Relaxed crystal structures

Si15C16P (I-43m), relaxed in r2SCAN:
{"group": "I-43m", "cell": {"a": 8.69}, "sites": [["P", "2a", 0, 0, 0], ["Si", "6b", 0, 0.5, 0.5], ["Si", "24g", 0.2502, 0.2502, -0.002], ["C", "8c", 0.121, 0.121, 0.121], ["C", "24g", 0.3742, 0.3742, 0.1248]]}

Y3Si5 (P-62m), relaxed in r2SCAN:
{"group": "P-62m", "cell": {"a": 6.639, "c": 4.16}, "sites": [["Y", "3f", 0.3495, 0, 0], ["Si", "3g", 0.7174, 0, 0.5], ["Si", "2d", "1/3", "2/3", 0.5]]}

Si13C14P (R3), relaxed in r2SCAN:
{"group": "R3", "cell": {"a": 8.125, "c": 15.046}, "sites": [["P", "3a", 0, 0, 0], ["Si", "9b", 0.2843, 0.8551, 0.0009], ["Si", "9b", 0.7126, 0.1416, 0.0003], ["Si", "3a", 0, 0, 0.5003], ["Si", "9b", 0.2864, 0.8563, 0.4993], ["Si", "9b", 0.715, 0.1418, 0.4996], ["C", "3a", 0, 0, 0.121], ["C", "9b", 0.2865, 0.8578, 0.1257], ["C", "9b", 0.7139, 0.1424, 0.1249], ["C", "3a", 0, 0, 0.625], ["C", "9b", 0.2875, 0.8512, 0.6263], ["C", "9b", 0.7159, 0.1448, 0.6245]]}

AlSi7C8 (F-43m), relaxed in r2SCAN:
{"group": "F-43m", "cell": {"a": 8.774}, "sites": [["Al", "4a", 0, 0, 0], ["Si", "4b", 0.5, 0.5, 0.5], ["Si", "24g", 0.0011, 0.25, 0.25], ["C", "16e", 0.1295, 0.1295, 0.1295], ["C", "16e", 0.6249, 0.6249, 0.6249]]}

AlSi31C28N4 (P-43m), relaxed in r2SCAN:
{"group": "P-43m", "cell": {"a": 8.675}, "sites": [["Al", "1a", 0, 0, 0], ["Si", "1b", 0.5, 0.5, 0.5], ["Si", "3c", 0, 0.5, 0.5], ["Si", "3d", 0.5, 0, 0], ["Si", "12i", 0.2515, 0.2515, 0.0004], ["Si", "12i", 0.2499, 0.2499, 0.5013], ["N", "4e", 0.1281, 0.1281, 0.1281], ["C", "4e", 0.6253, 0.6253, 0.6253], ["C", "12i", 0.3744, 0.3744, 0.1253], ["C", "12i", 0.1229, 0.1229, 0.6282]]}

Si28BC31P4 (P-43m), relaxed in r2SCAN:
{"group": "P-43m", "cell": {"a": 8.691}, "sites": [["B", "1a", 0, 0, 0], ["C", "1b", 0.5, 0.5, 0.5], ["C", "3c", 0, 0.5, 0.5], ["C", "3d", 0.5, 0, 0], ["C", "12i", 0.2477, 0.2477, 0.0043], ["C", "12i", 0.2495, 0.2495, 0.5016], ["P", "4e", 0.1278, 0.1278, 0.1278], ["Si", "4e", 0.6249, 0.6249, 0.6249], ["Si", "12i", 0.3763, 0.3763, 0.1266], ["Si", "12i", 0.1236, 0.1236, 0.6247]]}

Si12C13P (I-4), relaxed in r2SCAN:
{"group": "I-4", "cell": {"a": 11.076, "c": 4.338}, "sites": [["P", "2a", 0, 0, 0], ["Si", "8g", 0.2311, 0.1539, -0.0053], ["Si", "8g", 0.3844, 0.9234, 0.0008], ["Si", "8g", 0.461, 0.3072, -0.0003], ["C", "2d", 0, 0.5, 0.75], ["C", "8g", 0.112, 0.0743, 0.2414], ["C", "8g", 0.7308, 0.1547, 0.2524], ["C", "8g", 0.9614, 0.3072, 0.2526]]}

Pt2AlSi3 (P-4m2), relaxed in r2SCAN:
{"group": "P-4m2", "cell": {"a": 4.078, "c": 5.781}, "sites": [["Pt", "2g", 0, 0.5, 0.2571], ["Al", "1a", 0, 0, 0], ["Si", "1b", 0.5, 0.5, 0], ["Si", "1c", 0.5, 0.5, 0.5], ["Si", "1d", 0, 0, 0.5]]}
